Relaxed structures from a DFT study of Si on Ti's site in a stack of monoclinic HfO2(001) between Ti3AlC(001) electrodes

They can include metastable forms and reference structures, such as a clean host or a free molecule. Learned potentials proposed many of the starting structures, and made any amorphous part.

A periodic cell (Al24C16Hf60O120SiTi55, net moment 1.1 μB), relaxed in r2SCAN:
276
Lattice="11.465 0 0 0.1213 11.555 0 -0.1703 -0.0264 27.0617" pbc="T T T"
Al 11.048 0.005 0.039
Ti 2.634 6.038 0.027
Al 8.413 8.807 0.011
Al 5.436 11.549 0.011
Al 8.329 3.041 0.234
Al 5.483 5.762 0.207
Al 2.594 8.782 0.165
Ti 1.087 1.511 1.837
Ti 3.916 1.57 1.848
Ti 6.958 10.145 1.845
Ti 1.18 4.356 1.875
Ti 9.731 7.325 1.912
C 2.51 0.089 1.971
Ti 6.763 1.442 2.013
Ti 3.988 4.395 2.039
C 8.322 5.846 2.002
Ti 1.078 7.217 2.022
Ti 6.917 7.301 2.013
C 5.473 8.727 2
C 11.219 8.746 2.021
Ti 4.115 10.237 2.004
Ti 9.799 10.192 1.968
C 8.252 0.065 2.067
Ti 9.698 1.514 2.068
C 5.414 2.954 2.076
C 11.153 2.957 2.053
Ti 9.809 4.469 2.119
C 2.573 5.845 2.089
Ti 3.997 7.312 2.124
Ti 1.212 10.175 2.053
Ti 6.904 4.372 2.215
Al 5.401 0.058 4.107
Al 11.16 0.054 4.11
Ti 2.595 0.166 4.085
Al 8.304 2.91 4.135
Al 2.54 2.953 4.136
Al 5.388 5.811 4.089
Ti 8.405 5.945 4.112
Al 11.171 5.868 4.144
Al 2.6 8.743 4.1
Al 8.389 8.733 4.119
Ti 11.14 8.676 4.121
Ti 5.596 8.837 4.11
Ti 5.317 2.818 4.153
Ti 11.264 2.994 4.154
Ti 2.449 5.768 4.163
Ti 8.341 11.496 4.154
Ti 6.806 7.142 6.029
Ti 9.7 1.534 6.135
Ti 6.891 4.35 6.099
Ti 3.99 7.367 6.118
Ti 1.284 10.084 6.117
C 2.546 0.042 6.176
C 5.442 2.921 6.224
Ti 3.969 4.415 6.196
Ti 9.839 4.508 6.232
C 8.334 5.819 6.189
C 5.524 8.742 6.201
Ti 6.772 1.332 6.294
Ti 1.065 1.452 6.319
C 11.173 2.967 6.265
C 2.539 5.923 6.268
Ti 0.957 7.273 6.257
Ti 10.088 10.18 6.285
Ti 4.265 10.301 6.286
C 8.478 11.534 6.252
Ti 3.915 1.553 6.383
Ti 1.177 4.396 6.466
Ti 9.527 7.513 6.529
Ti 7.259 9.89 6.569
C 7.803 7.921 7.782
Al 8.381 3.087 8.031
Al 5.32 5.753 8.075
Al 2.78 8.887 8.067
Ti 2.435 0.024 8.31
Al 2.663 3.079 8.307
Ti 5.512 3.07 8.253
Ti 7.999 5.804 8.334
Al 11.044 5.837 8.259
Ti 5.833 8.306 8.289
Si 0.157 8.673 8.274
Al 11.256 11.414 8.338
Al 5.397 0.028 8.377
Ti 8.331 0.462 8.354
Ti 11.132 2.679 8.394
Ti 2.632 6.192 8.415
Al 8.992 9.332 8.641
O 3.477 3.239 9.973
O 10.425 6 9.981
O 2.477 0.728 10.053
O 7.899 1.006 10.199
O 5.873 8.313 10.211
O 0.246 2.444 10.349
O 7.555 4.848 10.332
O 5.274 11.526 10.31
O 2.569 6.751 10.416
O 9.281 9.095 10.405
Hf 1.864 8.586 10.769
Hf 10.897 4.198 10.933
Hf 6.397 6.434 10.909
Hf 4.027 1.603 11.048
Hf 7.744 2.884 11.083
Hf 8.798 10.986 11.093
Hf 0.814 0.686 11.236
Hf 3.149 4.966 11.213
Hf 10.038 7.484 11.324
Hf 5.42 9.82 11.392
O 5.794 2.58 11.477
O 1.186 4.724 11.694
O 3.475 9.431 11.656
O 10.356 0.176 11.751
O 8.085 7.096 11.762
O 9.584 3.15 12.128
O 5.039 5.396 12.071
O 0.479 7.739 12.152
O 7.328 10.074 12.283
O 2.714 0.825 12.456
O 1.221 10.244 12.462
O 3.518 3.221 12.575
O 10.371 5.619 12.59
O 8.07 0.969 12.683
O 5.794 7.885 12.673
O 7.354 3.949 13
O 0.448 1.716 13.059
O 2.811 6.147 13.084
O 9.682 8.628 13.089
O 5.068 10.891 13.161
Hf 5.399 3.589 13.441
Hf 9.93 1.282 13.524
Hf 0.814 5.882 13.498
Hf 7.666 8.196 13.545
Hf 3.044 10.513 13.521
Hf 9.052 4.602 13.88
Hf 4.482 6.889 13.911
Hf 11.441 9.242 13.874
Hf 6.88 11.538 13.946
Hf 2.198 2.281 13.979
O 5.79 1.777 14.25
O 1.266 4.091 14.318
O 8.191 6.412 14.344
O 3.555 8.679 14.287
O 10.533 11.039 14.33
O 9.971 2.935 14.841
O 5.418 5.2 14.822
O 0.873 7.533 14.835
O 7.769 9.833 14.906
O 3.074 0.559 14.974
O 8.451 0.839 15.211
O 3.872 3.15 15.181
O 10.79 5.477 15.178
O 6.231 7.77 15.224
O 1.634 10.088 15.162
O 8.017 4.276 15.71
O 10.393 8.898 15.733
O 1.124 1.965 15.779
O 3.515 6.605 15.794
O 5.873 11.246 15.805
Hf 4.757 1.461 16.135
Hf 0.199 3.792 16.128
Hf 7.12 6.087 16.147
Hf 2.551 8.391 16.134
Hf 9.458 10.7 16.141
Hf 8.509 2.479 16.529
Hf 3.947 4.764 16.545
Hf 10.852 7.1 16.536
Hf 1.617 0.15 16.583
Hf 6.294 9.403 16.57
O 6.502 2.189 16.902
O 1.944 4.499 16.906
O 4.28 9.132 16.91
O 11.198 11.379 16.943
O 8.855 6.748 16.973
O 10.393 2.743 17.47
O 5.842 5.054 17.511
O 1.282 7.355 17.497
O 8.197 9.67 17.536
O 3.521 0.426 17.556
O 8.802 0.585 17.789
O 4.23 2.884 17.777
O 11.149 5.211 17.8
O 6.592 7.516 17.823
O 2.027 9.819 17.825
O 1.248 1.139 18.413
O 8.138 3.53 18.352
O 3.594 5.73 18.434
O 10.493 8.128 18.377
O 5.925 10.37 18.429
Hf 10.696 0.859 18.744
Hf 6.136 3.177 18.734
Hf 1.584 5.471 18.759
Hf 8.486 7.806 18.79
Hf 3.924 10.099 18.788
Hf 2.994 1.842 19.187
Hf 9.864 4.204 19.155
Hf 5.329 6.49 19.195
Hf 0.754 8.781 19.191
Hf 7.673 11.106 19.183
O 6.619 1.365 19.538
O 1.989 3.609 19.506
O 4.338 8.26 19.548
O 11.341 10.612 19.608
O 9.037 6.05 19.675
O 10.753 2.525 20.038
O 1.656 7.106 20.121
O 3.885 0.157 20.157
O 6.26 4.797 20.163
O 8.568 9.429 20.165
O 9.243 0.426 20.371
O 4.675 2.758 20.352
O 0.125 5.048 20.445
O 7.009 7.371 20.428
O 2.45 9.665 20.535
O 8.777 3.865 20.951
O 11.141 8.438 21.01
O 6.629 10.818 21.015
O 1.957 1.505 21.079
O 4.348 6.192 21.062
Hf 5.52 1.026 21.34
Hf 0.985 3.325 21.34
Hf 7.913 5.672 21.438
Hf 3.39 7.964 21.436
Hf 10.287 10.308 21.401
Hf 9.233 2.063 21.72
Hf 4.844 4.342 21.797
Hf 0.224 6.659 21.81
Hf 7.095 9.012 21.834
Hf 2.463 11.248 21.919
O 2.788 3.972 22.108
O 7.274 1.639 22.23
O 5.084 8.742 22.215
O 0.509 10.916 22.375
O 11.13 2.275 22.498
O 9.729 5.989 22.485
O 2.093 6.863 22.664
O 4.237 0.038 22.79
O 6.676 4.646 22.826
O 9.06 9.235 22.758
O 9.554 0.238 22.942
O 5.02 2.467 22.897
O 7.422 7.206 22.987
O 0.514 4.734 23.143
O 2.838 9.339 23.29
O 8.854 3.149 23.572
O 11.322 7.782 23.601
O 4.43 5.317 23.675
O 6.774 10.087 23.68
O 1.936 0.719 23.871
Hf 2.468 4.876 23.92
Hf -0.071 0.863 23.972
Hf 9.319 7.396 24.037
Hf 6.976 2.532 24.084
Hf 4.798 9.771 24.119
Hf 3.776 1.576 24.331
Hf 10.265 4.336 24.312
Hf 6.155 6.151 24.422
Hf 8.645 10.677 24.371
Hf 1.618 8.138 24.49
O 5.353 7.965 24.873
O 7.636 0.817 24.978
O 11.114 2.623 25.045
O 2.663 3.209 25.018
O 8.259 5.882 24.953
O 2.273 6.4 25.172
O 5.367 2.341 25.31
O 10.568 11.239 25.307
O 9.035 8.858 25.402
O 4.302 11.437 25.421
Al 2.436 3.003 26.94
Ti 8.036 5.618 26.934
Ti 5.214 8.463 26.908
Ti 2.574 11.405 26.921
Ti 7.952 0.324 27.006
Ti 10.903 3 26.962
Al 10.938 5.795 26.963
Ti 11.073 8.681 26.982
Ti 5.491 3.06 27.059

A periodic cell (Al24C16Hf60O120SiTi55, net moment 1.7 μB), relaxed in r2SCAN:
276
Lattice="11.465 0 0 0.1213 11.555 0 -0.1703 -0.0264 27.0617" pbc="T T T"
Al 5.31 0.038 0.019
Al 11.046 0.048 0.049
Ti 5.665 3.123 0.009
Ti 2.646 6.077 0.04
Al 8.415 8.841 0.019
Al 8.331 3.095 0.24
Al 5.489 5.799 0.221
Al 2.599 8.819 0.17
Ti 1.124 1.592 1.831
Ti 3.955 1.585 1.873
Ti 1.155 4.438 1.892
Ti 9.775 7.325 1.933
Ti 6.927 10.225 1.85
C 2.512 0.13 1.97
C 8.255 0.113 2.047
Ti 6.804 1.529 2.035
Ti 3.972 4.413 2.035
Ti 1.123 7.29 2.038
Ti 6.962 7.378 1.987
C 5.482 8.772 2.012
C 11.22 8.783 2.008
Ti 4.09 10.248 2.026
Ti 9.763 10.198 1.961
Ti 9.724 1.54 2.063
C 5.426 3.006 2.101
C 11.157 3.004 2.062
Ti 9.787 4.49 2.146
C 2.588 5.889 2.111
C 8.333 5.894 2.072
Ti 4.051 7.316 2.14
Ti 1.178 10.247 2.058
Ti 6.881 4.46 2.241
Ti 8.2 0.008 4.128
Al 5.398 0.105 4.126
Al 11.117 0.108 4.09
Ti 2.558 0.226 4.077
Al 2.555 3 4.146
Ti 11.147 8.725 4.107
Al 2.604 8.778 4.117
Ti 5.612 8.847 4.126
Al 8.382 8.781 4.142
Ti 5.334 2.917 4.186
Al 8.318 2.972 4.181
Ti 11.276 3.026 4.165
Ti 2.52 5.806 4.186
Al 5.461 5.911 4.184
Al 11.201 5.911 4.184
Ti 8.375 5.995 4.205
Ti 1.146 10.237 6.033
C 2.528 0.089 6.17
C 8.315 0.057 6.203
Ti 9.758 1.491 6.169
Ti 6.89 4.452 6.189
Ti 4.037 7.361 6.159
C 5.522 8.783 6.21
Ti 4.143 10.275 6.182
Ti 6.806 1.46 6.284
Ti 1.124 1.551 6.312
C 5.447 2.989 6.283
C 11.164 2.995 6.275
Ti 3.969 4.436 6.276
Ti 9.813 4.497 6.261
C 2.564 5.932 6.298
Ti 1.087 7.378 6.32
Ti 9.858 10.115 6.265
Ti 3.952 1.561 6.367
Ti 1.159 4.438 6.426
C 8.346 5.887 6.37
Ti 7.007 7.391 6.357
Ti 9.78 7.384 6.354
Ti 6.999 10.184 6.48
Si 11.357 8.908 7.933
Al 8.36 2.984 8.034
Al 2.622 8.937 8.006
Al 5.459 5.864 8.1
Ti 2.375 0.045 8.285
Al 5.328 0.059 8.348
Ti 8.244 0.35 8.308
Al 2.624 3.076 8.293
Ti 5.406 3.194 8.345
Al 11.204 5.918 8.319
Ti 5.412 8.596 8.295
Al 11.183 11.455 8.274
Ti 11.137 2.701 8.398
Ti 2.622 6.253 8.443
Ti 8.366 5.531 8.527
Al 8.64 8.955 8.45
C 1.047 7.635 8.686
O 3.604 3.2 9.908
O 10.176 5.923 9.902
O 2.45 0.761 10.026
O 5.933 8.306 10.137
O 7.905 0.922 10.165
O 9.28 8.961 10.227
O 5.245 11.47 10.3
O 0.228 2.41 10.37
O 7.51 4.764 10.483
O 2.999 6.757 10.499
Hf 1.931 8.396 10.73
Hf 10.865 4.159 10.909
Hf 6.348 6.38 10.883
Hf 4.035 1.536 11.036
Hf 8.835 10.872 10.999
Hf 7.746 2.791 11.127
Hf 0.806 0.626 11.224
Hf 3.179 4.886 11.208
Hf 9.956 7.414 11.313
Hf 5.409 9.759 11.384
O 5.788 2.51 11.51
O 1.177 4.778 11.602
O 10.341 0.105 11.721
O 3.464 9.39 11.658
O 8.04 7.061 11.759
O 0.463 7.686 12.045
O 9.597 3.1 12.139
O 5.064 5.326 12.11
O 7.341 10.021 12.227
O 2.716 0.766 12.441
O 3.493 3.167 12.549
O 1.206 10.214 12.476
O 8.059 0.94 12.649
O 10.351 5.585 12.561
O 5.767 7.842 12.635
O 0.441 1.644 13.047
O 9.667 8.614 13.025
O 7.361 3.827 13.072
O 2.807 6.062 13.1
O 5.076 10.833 13.154
Hf 5.388 3.538 13.449
Hf 9.912 1.242 13.501
Hf 0.807 5.836 13.471
Hf 7.638 8.166 13.528
Hf 3.036 10.46 13.507
Hf 11.428 9.22 13.846
Hf 9.048 4.559 13.885
Hf 4.474 6.835 13.905
Hf 6.88 11.503 13.918
Hf 2.186 2.224 13.963
O 5.767 1.717 14.245
O 1.229 4.033 14.268
O 8.18 6.38 14.324
O 3.545 8.625 14.274
O 10.521 11.002 14.317
O 9.965 2.887 14.837
O 5.421 5.157 14.835
O 0.856 7.5 14.783
O 7.761 9.798 14.88
O 3.067 0.515 14.965
O 8.441 0.803 15.192
O 3.863 3.114 15.161
O 10.786 5.44 15.159
O 6.219 7.739 15.2
O 1.626 10.044 15.156
O 8.041 4.261 15.731
O 10.375 8.861 15.704
O 1.123 1.93 15.768
O 3.512 6.568 15.787
O 5.877 11.212 15.797
Hf 4.753 1.42 16.125
Hf 0.192 3.754 16.114
Hf 7.114 6.058 16.14
Hf 2.549 8.356 16.122
Hf 9.452 10.668 16.128
Hf 8.505 2.444 16.523
Hf 3.945 4.727 16.54
Hf 10.841 7.069 16.515
Hf 1.611 0.112 16.575
Hf 6.285 9.374 16.558
O 6.494 2.17 16.887
O 1.936 4.471 16.883
O 4.27 9.104 16.899
O 11.189 11.345 16.934
O 8.848 6.729 16.961
O 3.514 0.395 17.549
O 10.392 2.714 17.462
O 5.84 5.027 17.51
O 1.27 7.326 17.471
O 8.188 9.645 17.52
O 8.795 0.56 17.778
O 4.223 2.856 17.767
O 11.141 5.183 17.787
O 6.584 7.49 17.809
O 2.022 9.79 17.821
O 1.242 1.113 18.403
O 8.136 3.49 18.354
O 3.587 5.705 18.423
O 10.487 8.108 18.36
O 5.919 10.341 18.419
Hf 10.69 0.838 18.737
Hf 6.13 3.156 18.727
Hf 1.575 5.451 18.745
Hf 8.479 7.786 18.78
Hf 3.917 10.078 18.784
Hf 2.986 1.82 19.18
Hf 9.858 4.183 19.151
Hf 5.322 6.468 19.189
Hf 0.742 8.761 19.182
Hf 7.664 11.085 19.174
O 6.608 1.342 19.526
O 1.984 3.592 19.497
O 4.332 8.239 19.541
O 11.335 10.593 19.604
O 9.03 6.031 19.666
O 10.748 2.505 20.034
O 1.646 7.088 20.105
O 3.88 0.14 20.151
O 6.255 4.778 20.161
O 8.562 9.411 20.155
O 4.67 2.743 20.347
O 9.236 0.411 20.366
O 0.12 5.032 20.439
O 7.001 7.356 20.419
O 2.447 9.649 20.534
O 8.776 3.855 20.95
O 11.133 8.424 21.004
O 6.625 10.805 21.007
O 1.95 1.491 21.071
O 4.341 6.177 21.054
Hf 5.518 1.014 21.336
Hf 0.988 3.315 21.337
Hf 7.908 5.661 21.436
Hf 3.388 7.953 21.432
Hf 10.283 10.296 21.399
Hf 9.23 2.051 21.716
Hf 4.841 4.331 21.796
Hf 0.218 6.647 21.809
Hf 7.09 8.999 21.83
Hf 2.46 11.236 21.92
O 2.787 3.957 22.112
O 7.27 1.638 22.223
O 5.078 8.733 22.214
O 0.504 10.908 22.375
O 11.126 2.279 22.503
O 9.721 5.978 22.489
O 2.089 6.861 22.658
O 4.233 0.036 22.787
O 6.672 4.641 22.831
O 9.054 9.232 22.756
O 9.552 0.234 22.941
O 5.021 2.46 22.893
O 7.417 7.2 22.976
O 0.519 4.733 23.137
O 2.834 9.342 23.294
O 8.853 3.148 23.573
O 11.317 7.771 23.601
O 4.426 5.32 23.668
O 6.768 10.088 23.673
O 1.935 0.728 23.865
Hf 2.469 4.881 23.923
Hf -0.073 0.861 23.972
Hf 9.309 7.392 24.041
Hf 6.971 2.541 24.081
Hf 4.792 9.783 24.121
Hf 3.773 1.591 24.329
Hf 10.281 4.32 24.302
Hf 6.141 6.167 24.433
Hf 8.635 10.679 24.372
Hf 1.608 8.144 24.497
O 5.351 7.98 24.878
O 7.622 0.823 24.969
O 2.661 3.218 25.027
O 8.21 5.938 24.992
O 11.128 2.618 25.053
O 2.261 6.404 25.176
O 5.357 2.384 25.313
O 10.555 11.259 25.319
O 9.029 8.864 25.402
O 4.308 11.462 25.423
Ti 5.216 8.5 26.916
Ti 2.57 11.443 26.935
Ti 7.956 0.374 26.998
Al 2.446 3.042 26.958
Ti 10.909 3.032 26.968
Ti 8.044 5.679 26.974
Al 10.935 5.825 26.965
Ti 11.08 8.733 26.976
